Relaxed surfaces of HfSnO4 (Cmmm)

Miller indices refer to the conventional cell with roughly a = 6.9 Å, b = 6.9 Å, c = 3.2 Å. A slab's termination, or an adsorbate's site, needn't be the most stable one. Unless it was free, the lattice is the bulk crystal's, which may come from another functional.

A (100) slab (4 Hf, 16 O and 4 Sn atoms), relaxed in r2SCAN:
24
Lattice="3.2014 0 0 0 6.8309 0 0 0 27.8222" pbc="T T F"
O 1.601 0 7.443
Hf 0 0 8.571
O 0 2.153 8.683
O 0 4.678 8.683
Sn 1.601 3.415 8.996
O 1.601 0 10.069
O 1.601 3.415 10.976
Sn 1.601 0 12.07
O 0 1.338 12.199
O 0 5.493 12.199
Hf 0 3.415 12.367
O 1.601 3.415 13.639
O 1.601 0 14.183
Hf 0 0 15.455
O 0 2.077 15.623
O 0 4.753 15.623
Sn 1.601 3.415 15.752
O 1.601 0 16.846
O 1.601 3.415 17.753
Sn 1.601 0 18.826
O 0 1.263 19.139
O 0 5.568 19.139
Hf 0 3.415 19.251
O 1.601 3.415 20.38

A (100) slab with Sn4O8 beyond the crystal's formula (4 Hf, 24 O and 8 Sn atoms), relaxed in r2SCAN:
36
Lattice="6.4027 0 0 0 6.8309 0 0 0 25.1686" pbc="T T F"
O 0.002 0.994 7.035
O 3.203 0.993 7.035
Sn 1.603 1.411 8.05
Sn 4.804 1.411 8.049
O 1.602 3.184 8.796
O 4.803 3.183 8.796
O 1.601 0.147 9.622
O 4.802 0.148 9.622
Sn 1.601 3.417 10.776
Sn 4.802 3.416 10.776
O 0 4.752 10.79
O 3.202 4.753 10.79
O 0 2.071 10.977
O 3.201 2.071 10.978
Hf 0 6.816 11.011
Hf 3.201 6.816 11.012
O 1.601 6.736 12.294
O 4.802 6.736 12.294
O 1.6 3.51 12.875
O 4.802 3.511 12.875
O 0 1.344 14.191
O 3.202 1.344 14.191
Hf 0 3.43 14.157
Hf 3.201 3.43 14.157
Sn 1.601 0 14.392
O 0 5.494 14.379
O 3.201 5.494 14.379
Sn 4.802 6.83 14.392
O 1.6 3.268 15.546
O 4.802 3.268 15.546
O 1.6 0.232 16.373
O 4.801 0.232 16.373
Sn 1.599 2.005 17.12
Sn 4.8 2.004 17.119
O 3.2 2.423 18.133
O 6.401 2.422 18.134

A (100) slab with Sn4O2 beyond the crystal's formula (6 Hf, 26 O and 10 Sn atoms), relaxed in r2SCAN:
42
Lattice="3.2014 0 0 0 13.6619 0 0 0 28.5582" pbc="T T F"
Sn 1.601 8.39 7.814
Sn 1.601 12.103 7.814
O 1.601 10.246 8.91
O 1.601 7.074 9.562
O 1.601 13.419 9.562
O 0 2.099 10.631
O 0 4.731 10.631
Sn 1.601 3.415 10.889
Hf 0 6.873 10.853
Sn 1.601 10.246 10.929
Hf 0 13.62 10.853
O 0 8.927 11.011
O 0 11.566 11.011
O 1.601 0.085 12.209
O 1.601 6.746 12.209
O 1.601 3.415 12.912
O 1.601 10.246 12.998
Sn 1.601 0 14.279
O 0 1.328 14.296
Hf 0 3.415 14.28
O 0 5.503 14.296
Sn 1.601 6.831 14.279
O 0 8.159 14.262
Hf 0 10.246 14.279
O 0 12.333 14.262
O 1.601 3.415 15.561
O 1.601 10.246 15.647
O 1.601 6.916 16.349
O 1.601 13.577 16.349
O 0 2.096 17.547
O 0 4.735 17.547
Sn 1.601 3.415 17.629
Hf 0 0.042 17.705
Hf 0 6.789 17.705
Sn 1.601 10.246 17.669
O 0 8.93 17.927
O 0 11.562 17.927
O 1.601 0.243 18.996
O 1.601 6.588 18.996
O 1.601 3.415 19.648
Sn 1.601 1.559 20.744
Sn 1.601 5.272 20.744

A (100) slab with Sn4O2 beyond the crystal's formula (6 Hf, 26 O and 10 Sn atoms), relaxed in r2SCAN:
42
Lattice="3.2014 0 0 0 13.6619 0 0 0 28.5582" pbc="T T F"
Sn 1.601 8.409 7.892
Sn 1.601 12.083 7.892
O 1.601 10.246 8.949
O 1.601 7.116 9.553
O 1.601 13.376 9.553
O 0 2.036 10.671
Sn 1.601 3.415 10.748
O 0 4.795 10.671
Hf 0 6.859 10.886
Hf 0 13.633 10.886
O 0 8.938 11.017
Sn 1.601 10.246 11.021
O 0 11.555 11.017
O 1.601 0.025 12.21
O 1.601 6.806 12.21
O 1.601 3.415 12.826
O 1.601 10.246 13.076
Hf 0 3.415 14.161
Sn 1.601 0 14.279
O 0 1.323 14.25
O 0 5.508 14.25
Sn 1.601 6.831 14.279
O 0 8.154 14.308
O 0 12.339 14.308
Hf 0 10.246 14.397
O 1.601 3.415 15.482
O 1.601 10.246 15.732
O 1.601 6.856 16.348
O 1.601 13.637 16.348
O 0 2.107 17.541
Sn 1.601 3.415 17.537
O 0 4.724 17.541
Hf 0 0.028 17.672
Hf 0 6.802 17.672
Sn 1.601 10.246 17.81
O 0 8.867 17.887
O 0 11.626 17.887
O 1.601 0.286 19.005
O 1.601 6.545 19.005
O 1.601 3.415 19.609
Sn 1.601 1.578 20.666
Sn 1.601 5.252 20.666

A (100) slab with Sn2O2 beyond the crystal's formula (3 Hf, 14 O and 5 Sn atoms), relaxed in r2SCAN:
22
Lattice="3.2014 0 0 0 6.8309 0 0 0 28.5582" pbc="T T F"
Sn 0 4.875 8.229
O 1.601 3.633 8.843
O 1.601 6.642 9.611
O 0 2.079 10.847
O 0 4.711 10.78
Hf 0 0.012 10.873
Sn 1.601 3.375 10.884
O 1.601 6.819 12.245
O 1.601 3.423 12.935
Sn 1.601 0 14.279
O 0 1.339 14.273
Hf 0 3.415 14.279
O 0 5.492 14.285
O 1.601 3.408 15.623
O 1.601 0.011 16.313
Sn 1.601 3.455 17.674
O 0 4.752 17.711
Hf 0 6.819 17.685
O 0 2.12 17.779
O 1.601 0.189 18.947
O 1.601 3.198 19.715
Sn 0 1.956 20.329

A (100) slab with Sn2 beyond the crystal's formula (6 Hf, 24 O and 8 Sn atoms), relaxed in r2SCAN:
38
Lattice="3.2014 0 0 0 13.6619 0 0 0 27.8222" pbc="T T F"
O 1.601 0.109 7.519
Sn 1.601 10.381 8.48
Hf 0 0.134 8.657
O 0 2.248 8.84
Sn 1.601 3.569 8.841
O 0 11.649 8.775
O 1.601 0.083 10.163
O 1.601 10.126 10.685
O 1.601 3.491 11.001
Hf 0 10.27 11.925
O 0 8.091 12.083
O 0 12.272 12.147
Sn 1.601 13.652 12.126
O 0 5.565 12.233
O 0 1.327 12.312
Hf 0 3.361 12.292
Sn 1.601 6.836 12.501
O 1.601 10.117 13.344
O 1.601 3.532 13.632
O 1.601 13.545 14.19
O 1.601 6.961 14.478
Sn 1.601 10.242 15.321
Hf 0 0.055 15.53
O 0 2.088 15.51
O 0 11.512 15.589
Sn 1.601 3.426 15.697
O 0 4.805 15.675
O 0 8.986 15.74
Hf 0 6.808 15.897
O 1.601 13.587 16.821
O 1.601 6.952 17.137
O 1.601 3.332 17.66
O 0 1.167 18.982
O 0 5.428 19.047
Sn 1.601 13.509 18.982
Hf 0 3.281 19.165
Sn 1.601 6.696 19.342
O 1.601 3.307 20.303
